Relaxed structures from a DFT study of an O vacancy holding one H in amorphous InGaZnO4 of low density (4.75 g/cm³)

They can include metastable forms and reference structures, such as a clean host or a free molecule. Learned potentials proposed many of the starting structures, and made any amorphous part.

A periodic cell (24 Ga, 1 H, 24 In, 95 O and 24 Zn atoms, charge +1), relaxed in r2SCAN:
168
Lattice="13.7055 0 0 0 13.7055 0 0 0 13.7055" pbc="T T T"
In 6.91 1.546 0.042
O 7.509 8.215 0.244
O 13.084 0.931 0.36
Ga 3.142 8.214 0.375
Ga 7.539 6.399 0.556
Zn 0.635 10.222 0.685
In 3.802 11.46 0.738
O 10.311 11.728 0.707
Ga 10.331 7.53 0.791
O 4.882 7.881 0.759
O 8.523 0.588 0.916
Zn 3.673 2.182 0.913
O 11.773 6.34 0.932
O 5.721 10.625 1.025
O 5.521 2.595 1.115
In 10.358 4.458 1.075
In 0.068 6.851 1.094
O 2.463 9.825 1.18
In 1.048 0.064 1.344
O 9.17 6.162 1.309
O 2.161 6.956 1.273
H 6.491 5.415 1.374
O 13.513 11.93 1.393
Ga 6.391 8.999 1.57
Zn 12.243 1.902 1.715
O 8.737 3.207 1.895
O 2.248 1.694 2.034
O 10.649 8.81 2.001
Zn 6.817 3.713 2.098
O 13.594 8.781 2.094
O 11.864 3.678 2.186
Zn 4.896 6.597 2.169
In 9.726 10.668 2.303
Ga 9.14 1.479 2.478
O 7.837 9.833 2.532
O 3.848 12.273 2.68
O 10.862 0.952 2.792
O 0.508 5.752 2.892
O 3.823 5.28 2.959
Zn 1.687 9.092 2.989
Ga 2.267 6.239 3.064
O 6.117 7.786 3.056
Ga 12.072 8.83 3.217
In 13.265 11.842 3.478
O 1.193 13.346 3.472
O 13.324 1.871 3.575
O 11.574 10.62 3.627
In 13.313 4.062 3.653
O 6.356 3.846 3.895
Ga 2.463 12.02 3.855
O 2.652 7.806 3.953
O 1.241 10.681 3.957
In 1.754 1.63 4.056
O 9.03 11.6 4.118
O 8.39 1.185 4.16
Zn 5.052 12.692 4.173
Ga 7.594 10.336 4.257
Ga 11.871 1.008 4.38
Zn 4.849 4.797 4.514
O 1.444 3.618 4.649
O 12.017 8.019 4.777
O 5.782 0.7 4.886
Ga 6.019 7.882 4.887
O 6.48 11.657 4.909
O 12.238 12.991 4.854
Zn 10.728 11.788 5.079
In 7.224 2.625 5.216
O 12.16 4.882 5.154
In 7.903 13.177 5.265
O 3.359 12.483 5.355
O 7.384 9.018 5.482
O 5.765 6.235 5.651
O 4.723 8.921 5.687
O 2.91 1.759 5.934
O 11.349 1.81 5.932
In 12.967 6.694 5.894
In 10.693 3.797 6.027
In 2.804 8.278 6.077
O 3.889 4.442 6.173
O 1.291 6.817 6.166
Ga 4.669 1.144 6.263
Ga 2.298 3.569 6.282
O 8.696 3.436 6.439
O 9.765 12.697 6.495
Zn 6.047 9.975 6.723
O 5.956 2.418 6.979
O 2.064 9.995 7.045
Ga 3.065 11.606 6.952
Ga 4.698 5.852 7.09
Zn 10.794 0.498 7.297
O 7.268 13.4 7.333
O 4.722 11.139 7.516
O 4.486 0.08 7.728
O 1.36 4.069 7.756
O 10.658 4.81 7.831
O 3.468 7 7.788
O 13.056 6.493 7.984
Zn 8.737 12.008 7.964
Zn 7.581 1.382 8.138
O 7.206 10.805 8.128
Ga 5.861 12.401 8.146
In 1.46 6.15 8.171
O 1.931 12.443 8.196
O 9.497 1.519 8.401
Zn 9.288 3.568 8.4
Ga 5.41 3.196 8.596
O 5.333 5.028 8.637
In 2.717 0.677 8.684
O 0.769 1.324 8.841
Zn 0.23 3.104 9.023
Ga 11.851 5.57 8.99
In 1.499 10.474 9.044
O 11.649 13.477 9.012
O 3.862 2.461 9.25
Zn 13.633 13.437 9.528
O 6.815 2.438 9.615
O 9.179 11.734 9.814
O 12.632 4.149 9.92
Zn 7.797 10.243 9.914
Zn 10.326 0.917 10.047
O 3.324 10.581 9.992
O 13.394 11.43 9.955
O 5.924 12.668 9.979
In 11.2 11.726 10.13
In 4.129 5.823 10.227
O 2.096 6.054 10.154
O 0.712 8.865 10.204
O 9.417 3.628 10.293
O 11.262 6.661 10.378
O 8.626 8.489 10.389
O 11.413 9.688 10.643
O 3.209 0.155 10.736
Zn 4.137 12.162 10.749
O 5.223 7.428 10.855
Ga 10.333 8.213 10.884
Ga 8.122 2.594 10.98
Zn 11.2 3.494 11.125
Ga 13.212 9.869 11.11
O 8.594 0.755 11.234
In 4.304 9.304 11.228
Ga 6.998 13.431 11.199
In 4.298 2.093 11.279
O 6.447 9.819 11.349
O 4.683 4.178 11.45
Zn 1.38 7.394 11.373
O 0.422 0.157 11.516
O 11.395 1.631 11.47
In 7.128 7.872 11.718
O 5.818 0.865 12.122
Ga 2.113 0.291 12.226
Zn 6.308 4.535 12.207
O 11.359 12.738 12.169
Ga 12.556 0.568 12.33
O 2.802 8.347 12.32
In 11.896 6.149 12.352
O 7.427 5.974 12.479
O 4.398 11.227 12.451
O 7.6 12.333 12.548
O 7.566 3.149 12.616
O 0.082 6.84 12.693
O 10.441 7.743 12.687
O 2.926 1.868 12.843
O 11.045 4.349 12.83
O 13.214 10.228 12.883
Zn 6.343 10.952 12.942
In 9.426 13.072 13.113
Zn 12.066 11.542 13.692
O 2.318 12.868 13.693

A periodic cell (24 Ga, 1 H, 24 In, 95 O and 24 Zn atoms, charge +1), relaxed in HSE06:
168
Lattice="13.7055 0 0 0 13.7055 0 0 0 13.7055" pbc="T T T"
In 6.915 1.55 0.027
O 7.497 8.226 0.238
O 13.085 0.933 0.376
Ga 3.146 8.223 0.37
Ga 7.552 6.42 0.551
Zn 0.617 10.223 0.696
In 3.799 11.458 0.736
O 10.292 11.695 0.72
Ga 10.357 7.529 0.799
O 4.881 7.897 0.761
O 8.517 0.591 0.903
Zn 3.668 2.189 0.912
O 11.792 6.346 0.937
O 5.715 10.633 1.025
O 5.533 2.579 1.111
In 10.368 4.464 1.079
In 0.084 6.839 1.093
O 2.459 9.83 1.163
In 1.048 0.065 1.344
O 9.185 6.164 1.287
O 2.166 6.977 1.278
H 6.5 5.437 1.376
O 13.506 11.937 1.4
Ga 6.39 9.011 1.572
Zn 12.249 1.913 1.735
O 8.75 3.199 1.88
O 2.242 1.694 2.033
O 10.648 8.793 2.029
Zn 6.827 3.693 2.107
O 13.591 8.762 2.099
O 11.863 3.694 2.191
Zn 4.917 6.603 2.154
In 9.733 10.644 2.324
Ga 9.137 1.475 2.474
O 7.837 9.842 2.532
O 3.838 12.284 2.664
O 10.856 0.969 2.801
O 0.534 5.719 2.855
O 3.835 5.304 2.961
Zn 1.689 9.099 2.984
Ga 2.275 6.245 3.057
O 6.106 7.809 3.064
Ga 12.08 8.822 3.234
In 13.268 11.848 3.476
O 1.187 13.364 3.464
O 13.311 1.892 3.587
O 11.598 10.613 3.627
In 13.296 4.085 3.663
Ga 2.46 12.043 3.843
O 6.375 3.839 3.902
O 1.245 10.702 3.931
In 1.737 1.652 4.039
O 2.618 7.803 3.971
O 8.371 1.168 4.148
O 9.053 11.566 4.133
Zn 5.051 12.718 4.156
Ga 7.589 10.337 4.256
Ga 11.869 1.013 4.385
Zn 4.87 4.801 4.509
O 1.414 3.621 4.651
O 12.011 8.018 4.794
O 12.237 12.993 4.838
O 5.766 0.726 4.878
Ga 6.017 7.877 4.894
O 6.501 11.691 4.854
Zn 10.747 11.768 5.094
In 7.219 2.609 5.216
O 12.144 4.894 5.162
O 3.355 12.476 5.343
In 7.926 13.164 5.256
O 7.368 9.028 5.482
O 5.78 6.231 5.66
O 4.716 8.886 5.716
O 2.908 1.776 5.889
O 11.346 1.818 5.932
In 12.931 6.705 5.934
In 10.688 3.8 6.033
O 3.876 4.455 6.149
In 2.787 8.276 6.084
O 1.246 6.857 6.192
Ga 4.653 1.156 6.251
Ga 2.296 3.574 6.263
O 8.7 3.419 6.421
O 9.766 12.693 6.494
Zn 6.034 9.936 6.759
Ga 3.066 11.607 6.94
O 5.946 2.421 6.973
Ga 4.691 5.847 7.08
O 2.069 9.997 7.05
Zn 10.786 0.501 7.302
O 7.269 13.393 7.316
O 4.728 11.158 7.491
O 4.474 0.089 7.712
O 1.374 4.073 7.745
O 10.651 4.815 7.827
O 3.451 6.988 7.758
O 13.048 6.478 8.004
Zn 8.732 11.985 7.956
Zn 7.588 1.376 8.125
O 7.196 10.796 8.136
Ga 5.86 12.41 8.134
In 1.458 6.146 8.162
O 1.949 12.431 8.201
O 9.5 1.525 8.404
Zn 9.29 3.573 8.409
Ga 5.412 3.188 8.596
O 5.3 5.018 8.632
In 2.729 0.654 8.71
O 0.797 1.319 8.858
Zn 0.253 3.106 9.017
Ga 11.842 5.556 9.004
In 1.512 10.474 9.044
O 11.643 13.469 9.028
O 3.884 2.433 9.267
Zn 13.622 13.451 9.541
O 6.841 2.464 9.587
O 9.205 11.698 9.794
O 12.628 4.131 9.909
Zn 7.81 10.223 9.912
O 3.336 10.566 9.986
O 13.394 11.429 9.951
O 5.922 12.686 9.967
Zn 10.324 0.917 10.057
O 2.11 6.062 10.134
In 11.207 11.718 10.134
In 4.13 5.816 10.231
O 0.726 8.885 10.216
O 9.429 3.618 10.304
O 11.264 6.651 10.395
O 8.633 8.471 10.409
O 11.421 9.684 10.639
O 3.204 0.142 10.752
O 5.222 7.427 10.829
Zn 4.143 12.15 10.753
Ga 10.344 8.209 10.893
Ga 8.125 2.591 10.968
Zn 11.211 3.49 11.148
Ga 13.216 9.88 11.108
O 8.579 0.756 11.216
In 4.305 9.295 11.22
Ga 6.99 13.442 11.196
In 4.287 2.1 11.29
O 6.44 9.804 11.348
Zn 1.386 7.391 11.371
O 0.41 0.158 11.536
O 11.401 1.627 11.477
O 4.677 4.18 11.451
In 7.115 7.865 11.706
O 5.819 0.882 12.114
Ga 2.105 0.294 12.23
Zn 6.303 4.531 12.218
O 11.333 12.744 12.191
O 2.827 8.327 12.313
Ga 12.546 0.568 12.351
In 11.906 6.157 12.364
O 7.401 5.988 12.484
O 4.389 11.213 12.456
O 7.592 12.338 12.537
O 7.556 3.141 12.598
O 0.095 6.815 12.7
O 10.475 7.757 12.7
O 2.92 1.873 12.838
O 11.062 4.366 12.845
O 13.211 10.237 12.879
Zn 6.337 10.947 12.937
In 9.407 13.033 13.141
Zn 12.056 11.54 13.7
O 2.322 12.884 13.701

A periodic cell (24 Ga, 24 In, 96 O and 24 Zn atoms), relaxed in r2SCAN:
168
Lattice="13.7055 0 0 0 13.7055 0 0 0 13.7055" pbc="T T T"
Zn 12.073 11.533 0.001
O 2.329 12.869 0.009
In 6.905 1.471 0.088
O 7.525 8.249 0.177
O 13.079 0.928 0.386
Ga 7.641 6.419 0.381
Ga 3.156 8.245 0.387
O 4.891 7.906 0.694
Zn 0.653 10.231 0.686
O 10.318 11.704 0.714
Ga 10.368 7.531 0.805
In 3.833 11.467 0.754
O 11.803 6.342 0.95
O 8.557 0.561 0.955
Zn 3.693 2.086 0.963
O 6.327 5.245 0.964
O 5.744 10.624 1.038
In 10.354 4.445 1.105
In 0.093 6.851 1.107
O 2.473 9.852 1.204
O 5.527 2.337 1.293
O 9.191 6.173 1.288
O 2.175 6.982 1.271
In 1.046 0.058 1.363
O 13.515 11.928 1.41
Ga 6.379 8.949 1.54
Zn 12.255 1.905 1.752
O 8.777 3.2 1.947
Zn 5.035 6.403 1.948
O 10.662 8.802 2.026
O 2.216 1.695 2.059
Zn 6.796 3.717 2.087
O 13.598 8.791 2.098
O 11.9 3.693 2.189
In 9.716 10.648 2.307
Ga 9.157 1.477 2.51
O 7.836 9.8 2.522
O 3.847 12.291 2.693
O 10.88 0.945 2.825
O 0.553 5.756 2.9
O 3.841 5.294 2.964
O 6.078 7.731 3.002
Zn 1.686 9.111 2.993
Ga 2.322 6.27 3.054
Ga 12.088 8.833 3.235
In 13.265 11.845 3.498
O 1.188 13.346 3.497
O 13.325 1.882 3.611
O 11.577 10.621 3.64
In 13.336 4.083 3.665
O 6.365 3.839 3.915
Ga 2.466 12.025 3.871
O 2.617 7.83 3.977
O 1.243 10.689 3.983
In 1.751 1.632 4.086
O 9.022 11.592 4.116
O 8.415 1.183 4.199
Ga 7.575 10.332 4.235
Zn 5.052 12.718 4.178
Ga 11.88 1.01 4.415
Zn 4.873 4.835 4.509
O 1.437 3.611 4.691
Ga 5.97 7.886 4.82
O 12.032 8.026 4.798
O 5.796 0.7 4.919
O 6.476 11.661 4.899
O 12.242 12.988 4.882
Zn 10.72 11.79 5.077
In 7.239 2.638 5.231
O 12.162 4.889 5.168
In 7.897 13.175 5.278
O 7.35 9.008 5.448
O 3.359 12.508 5.367
O 4.703 8.96 5.635
O 5.757 6.268 5.667
In 12.975 6.695 5.92
O 2.924 1.767 5.962
O 11.359 1.812 5.968
In 10.703 3.8 6.054
In 2.798 8.303 6.075
O 3.906 4.453 6.185
O 1.288 6.832 6.192
Ga 4.682 1.154 6.291
Ga 2.319 3.584 6.306
O 8.705 3.453 6.463
O 9.769 12.698 6.5
Zn 6.041 9.976 6.694
O 5.97 2.424 7.012
Ga 3.07 11.63 6.963
Ga 4.693 5.876 7.106
O 2.062 10.023 7.055
Zn 10.787 0.498 7.324
O 7.27 13.405 7.348
O 4.728 11.145 7.511
O 4.497 0.092 7.758
O 1.385 4.086 7.785
O 3.466 7.047 7.763
O 10.674 4.789 7.872
O 13.07 6.486 8.012
Zn 8.738 12.017 7.969
O 7.212 10.805 8.112
Zn 7.56 1.382 8.181
In 1.492 6.173 8.193
Ga 5.871 12.395 8.155
O 1.94 12.472 8.206
O 9.48 1.511 8.411
Zn 9.285 3.556 8.431
Ga 5.413 3.214 8.62
In 2.734 0.698 8.723
O 5.308 5.043 8.663
O 0.783 1.347 8.874
Ga 11.864 5.57 9.021
O 11.646 13.505 9.045
Zn 0.25 3.131 9.054
In 1.508 10.5 9.055
O 3.871 2.488 9.304
Zn 13.631 13.465 9.552
O 6.802 2.453 9.65
O 9.178 11.769 9.823
Zn 7.802 10.27 9.911
O 12.642 4.157 9.963
O 3.328 10.617 10.005
O 13.402 11.451 9.964
O 5.952 12.665 9.986
Zn 10.285 0.95 10.084
In 11.2 11.747 10.147
O 2.136 6.064 10.174
O 0.718 8.878 10.2
O 9.41 3.592 10.327
In 4.168 5.768 10.33
O 11.27 6.67 10.397
O 8.657 8.527 10.359
O 11.422 9.707 10.648
O 3.224 0.168 10.76
O 5.185 7.46 10.835
Zn 4.167 12.185 10.774
Ga 10.343 8.227 10.9
Ga 8.053 2.67 11.058
Ga 13.222 9.883 11.11
Zn 11.193 3.495 11.156
In 4.291 9.324 11.243
Ga 7.016 13.437 11.214
O 8.578 0.8 11.273
In 4.334 2.123 11.336
O 6.447 9.829 11.322
Zn 1.395 7.406 11.38
O 0.432 0.164 11.543
O 11.405 1.632 11.491
O 4.726 4.186 11.583
In 7.119 7.862 11.633
O 5.807 0.826 12.147
Ga 2.129 0.297 12.248
O 11.369 12.738 12.189
O 7.521 5.972 12.292
O 2.764 8.412 12.34
Ga 12.562 0.571 12.352
In 11.911 6.149 12.371
O 4.42 11.236 12.466
O 7.616 12.327 12.56
O 7.492 3.13 12.707
Zn 6.191 4.598 12.702
O 0.102 6.831 12.698
O 10.493 7.774 12.704
O 2.935 1.865 12.88
O 11.045 4.358 12.854
O 13.232 10.239 12.885
Zn 6.372 10.92 12.949
In 9.438 13.071 13.136

A periodic cell (24 Ga, 1 H, 24 In, 95 O and 24 Zn atoms, net moment 1 μB), relaxed in r2SCAN:
168
Lattice="13.7055 0 0 0 13.7055 0 0 0 13.7055" pbc="T T T"
Zn 12.02 11.502 -0.001
In 6.89 1.63 0.063
Zn 1.059 11.126 0.124
O 13.055 1.141 0.275
O 7.334 8.175 0.333
Ga 2.988 8.303 0.333
O 5.468 3.035 0.717
Ga 7.438 6.389 0.736
O 10.253 11.664 0.69
Zn 3.475 2.673 0.795
Ga 10.373 7.481 0.834
O 11.766 6.238 0.934
O 8.44 0.588 0.953
In 10.282 4.434 1.069
In 0.076 6.764 1.1
O 2.207 6.873 1.127
O 2.193 9.884 1.063
In 4.123 10.912 1.058
O 4.565 8.663 1.22
O 6.215 10.811 1.207
In 0.999 0.257 1.332
O 9.149 6.17 1.326
O 13.399 12.161 1.328
Zn 12.113 1.95 1.664
H 6.474 5.533 1.699
Ga 6.519 9.05 1.77
O 8.609 3.203 1.894
Ga 2.564 5.167 1.889
O 2.323 1.75 2.023
O 10.72 8.794 1.993
Zn 6.72 3.854 2.079
O 0.734 5.009 2.133
In 9.748 10.645 2.335
O 11.604 3.624 2.389
Ga 9.053 1.496 2.526
O 13.519 8.317 2.47
O 10.779 0.917 2.744
O 8.058 9.563 2.764
O 3.855 11.932 2.817
Zn 4.182 7.591 2.947
O 3.906 5.646 2.993
Zn 1.488 9.085 2.955
O 6.089 7.874 3.231
O 13.328 1.807 3.437
Ga 11.982 8.751 3.385
In 13.168 11.911 3.37
O 1.26 13.334 3.411
In 13.363 3.999 3.554
O 11.532 10.602 3.661
O 6.121 3.55 3.828
Ga 2.361 11.882 3.88
In 1.811 1.571 4.046
O 2.929 8.531 4.001
O 1.007 10.689 3.951
O 8.987 11.664 4.111
O 8.355 1.231 4.241
Ga 11.842 1.043 4.296
Zn 5.005 12.344 4.346
Zn 4.84 4.833 4.42
Ga 7.755 10.222 4.433
O 1.418 3.517 4.657
O 12.194 13.033 4.804
O 5.762 0.383 4.894
O 11.766 8.03 4.994
O 12.34 4.963 5.073
Ga 6.303 7.75 5.063
O 6.516 11.42 5.088
Zn 10.688 11.839 5.077
In 7.336 2.821 5.235
In 7.771 13.169 5.285
O 3.255 12.361 5.386
O 5.981 6.031 5.655
O 7.635 8.897 5.665
O 3 1.737 5.886
O 11.363 1.863 5.858
In 10.847 3.895 5.942
In 13.008 6.802 5.938
O 4.979 8.614 6.018
O 3.909 4.454 6.107
O 1.333 6.923 6.12
In 2.911 8.336 6.085
Ga 4.73 1.062 6.223
Ga 2.347 3.542 6.245
O 8.818 3.677 6.339
O 9.715 12.704 6.508
O 6.023 2.364 6.918
Zn 6.128 9.898 6.868
Ga 4.774 5.823 7.043
Ga 3.051 11.581 7.023
Zn 10.765 0.528 7.215
O 2.101 9.955 7.156
O 7.237 13.331 7.419
O 4.715 11.097 7.553
O 4.484 0.052 7.728
O 1.405 4.061 7.716
O 10.813 4.804 7.795
O 3.525 6.938 7.761
O 13.153 6.514 8.016
Zn 8.718 11.97 7.984
In 1.553 6.143 8.109
Zn 7.576 1.325 8.165
Ga 5.817 12.357 8.245
O 9.484 1.587 8.292
Zn 9.35 3.629 8.305
O 7.192 10.768 8.259
O 1.916 12.427 8.256
Ga 5.409 3.147 8.547
O 5.351 4.973 8.606
In 2.734 0.647 8.705
O 0.787 1.329 8.769
Zn 0.272 3.116 9
Ga 11.947 5.579 9.005
O 11.608 13.489 8.966
In 1.531 10.475 9.132
O 3.867 2.428 9.231
Zn 13.591 13.467 9.456
O 6.783 2.408 9.588
O 9.206 11.679 9.821
O 12.674 4.139 9.944
O 13.364 11.432 9.942
Zn 10.259 0.919 9.966
Zn 7.844 10.191 10.011
O 2.143 6.043 10.12
O 5.839 12.654 10.076
O 9.387 3.691 10.202
In 4.186 5.792 10.224
O 3.314 10.643 10.169
In 11.208 11.745 10.153
O 0.727 8.874 10.265
O 11.295 6.64 10.393
O 8.629 8.403 10.465
O 11.394 9.685 10.715
O 3.171 0.149 10.786
O 5.29 7.433 10.752
Ga 8.091 2.669 10.923
Ga 10.353 8.178 10.929
Zn 4.121 12.178 11.045
O 8.546 0.806 11.112
Zn 11.15 3.509 11.073
Ga 13.197 9.877 11.123
In 4.388 9.29 11.236
Ga 6.968 13.495 11.2
In 4.25 2.096 11.289
O 0.308 0.252 11.414
O 11.287 1.645 11.412
Zn 1.395 7.343 11.358
O 4.639 4.156 11.477
O 6.511 9.765 11.455
In 7.124 7.755 11.777
Ga 1.969 0.369 12.188
O 5.785 0.894 12.164
O 11.317 12.773 12.2
Ga 12.473 0.634 12.299
O 2.934 8.195 12.259
In 11.905 6.089 12.374
O 7.627 12.366 12.491
O 7.633 3.15 12.595
Zn 6.08 4.334 12.658
O 7.131 5.905 12.698
O 0.069 6.851 12.685
O 10.438 7.683 12.722
O 4.449 11.099 12.682
O 2.799 1.93 12.805
O 11.009 4.297 12.827
O 13.309 10.371 12.856
Zn 6.471 10.938 13.01
In 9.403 13.088 13.159
O 2.024 12.847 13.581

A periodic cell (24 Ga, 1 H, 24 In, 95 O and 24 Zn atoms, net moment 1 μB), relaxed in HSE06:
168
Lattice="13.7055 0 0 0 13.7055 0 0 0 13.7055" pbc="T T T"
In 6.897 1.625 0.041
Zn 12.025 11.504 0.013
Zn 1.06 11.125 0.123
O 13.045 1.125 0.289
O 7.325 8.167 0.329
Ga 2.993 8.299 0.336
O 5.487 3.007 0.726
Ga 7.45 6.388 0.722
O 10.253 11.62 0.721
Zn 3.471 2.656 0.781
Ga 10.393 7.481 0.842
O 8.433 0.589 0.949
O 11.782 6.247 0.937
In 10.299 4.439 1.067
In 0.083 6.76 1.109
O 2.206 6.876 1.129
O 2.204 9.885 1.052
In 4.136 10.893 1.06
O 4.562 8.663 1.226
O 6.215 10.796 1.195
In 0.993 0.249 1.33
O 9.163 6.165 1.296
O 13.399 12.156 1.345
Zn 12.121 1.952 1.683
H 6.478 5.536 1.681
Ga 6.527 9.044 1.769
O 8.632 3.197 1.881
Ga 2.563 5.181 1.905
O 2.312 1.736 2.012
O 10.71 8.763 2.039
Zn 6.739 3.841 2.08
O 0.736 5.027 2.16
O 11.624 3.644 2.372
In 9.767 10.615 2.373
Ga 9.048 1.498 2.53
O 13.518 8.302 2.482
O 10.773 0.938 2.76
O 8.053 9.578 2.765
O 3.85 11.937 2.794
O 3.922 5.642 2.986
Zn 4.187 7.591 2.954
Zn 1.486 9.089 2.958
O 6.092 7.889 3.24
Ga 11.991 8.735 3.409
In 13.171 11.907 3.378
O 1.253 13.351 3.408
O 13.318 1.827 3.452
In 13.354 4.016 3.561
O 11.553 10.589 3.671
O 6.164 3.573 3.84
O 1.019 10.707 3.931
Ga 2.362 11.906 3.862
In 1.801 1.588 4.024
O 2.913 8.504 4.007
O 9.006 11.643 4.129
O 8.339 1.226 4.24
Ga 11.843 1.048 4.306
Zn 5.004 12.351 4.329
Zn 4.863 4.839 4.418
Ga 7.755 10.221 4.437
O 1.401 3.516 4.654
O 12.192 13.034 4.79
O 5.763 0.38 4.891
O 11.774 8.031 5.021
O 12.331 4.966 5.08
Ga 6.299 7.757 5.071
O 6.527 11.436 5.06
Zn 10.698 11.833 5.096
In 7.351 2.824 5.243
In 7.766 13.166 5.282
O 3.256 12.348 5.371
O 5.98 6.046 5.671
O 7.63 8.901 5.668
O 3.011 1.753 5.832
O 11.364 1.873 5.861
In 10.852 3.899 5.957
In 12.993 6.797 5.966
O 4.968 8.62 6.011
O 3.905 4.464 6.091
O 1.306 6.944 6.134
In 2.899 8.335 6.079
Ga 4.726 1.069 6.207
Ga 2.352 3.545 6.222
O 8.83 3.688 6.323
O 9.707 12.711 6.509
O 6.015 2.371 6.901
Zn 6.114 9.888 6.881
Ga 4.761 5.825 7.039
Ga 3.05 11.575 7.008
Zn 10.748 0.538 7.222
O 2.107 9.951 7.158
O 7.235 13.332 7.417
O 4.716 11.117 7.54
O 4.474 0.066 7.712
O 1.425 4.065 7.703
O 3.506 6.945 7.721
O 10.812 4.824 7.793
O 13.16 6.498 8.029
Zn 8.711 11.954 7.98
In 1.56 6.14 8.098
Zn 7.582 1.323 8.171
Ga 5.813 12.368 8.24
O 9.486 1.612 8.29
Zn 9.351 3.654 8.312
O 7.182 10.763 8.261
O 1.934 12.411 8.255
Ga 5.399 3.145 8.535
O 5.306 4.968 8.604
In 2.741 0.624 8.721
O 0.809 1.321 8.773
Zn 0.294 3.117 8.986
Ga 11.949 5.573 9.017
O 11.59 13.485 8.987
In 1.544 10.472 9.127
O 3.88 2.401 9.242
Zn 13.569 13.485 9.463
O 6.793 2.45 9.554
O 9.226 11.639 9.804
O 12.671 4.121 9.928
O 13.356 11.434 9.931
Zn 10.247 0.928 9.974
Zn 7.851 10.164 9.998
O 2.163 6.058 10.102
O 5.832 12.665 10.069
O 9.388 3.702 10.211
In 4.188 5.776 10.245
O 3.318 10.622 10.17
In 11.208 11.741 10.158
O 0.738 8.894 10.273
O 11.306 6.637 10.409
O 8.634 8.381 10.486
O 5.282 7.425 10.745
O 11.401 9.682 10.707
O 3.156 0.136 10.793
Ga 8.082 2.682 10.903
Ga 10.364 8.175 10.938
Zn 4.117 12.165 11.042
O 8.508 0.822 11.051
Zn 11.152 3.511 11.089
Ga 13.199 9.892 11.112
In 4.387 9.28 11.236
Ga 6.962 13.502 11.193
In 4.241 2.093 11.29
O 0.278 0.27 11.419
O 11.27 1.648 11.428
Zn 1.404 7.345 11.357
O 4.632 4.148 11.487
O 6.503 9.745 11.45
In 7.11 7.743 11.764
Ga 1.944 0.378 12.177
O 5.781 0.902 12.156
O 11.282 12.779 12.23
Ga 12.448 0.637 12.315
O 2.953 8.185 12.265
In 11.921 6.104 12.386
O 7.627 12.379 12.486
O 7.617 3.141 12.576
Zn 6.071 4.33 12.676
O 7.116 5.91 12.692
O 0.086 6.832 12.698
O 10.482 7.709 12.736
O 4.445 11.087 12.687
O 2.787 1.933 12.783
O 11.028 4.323 12.835
O 13.31 10.39 12.842
Zn 6.467 10.936 12.996
In 9.389 13.03 13.22
O 1.991 12.864 13.568
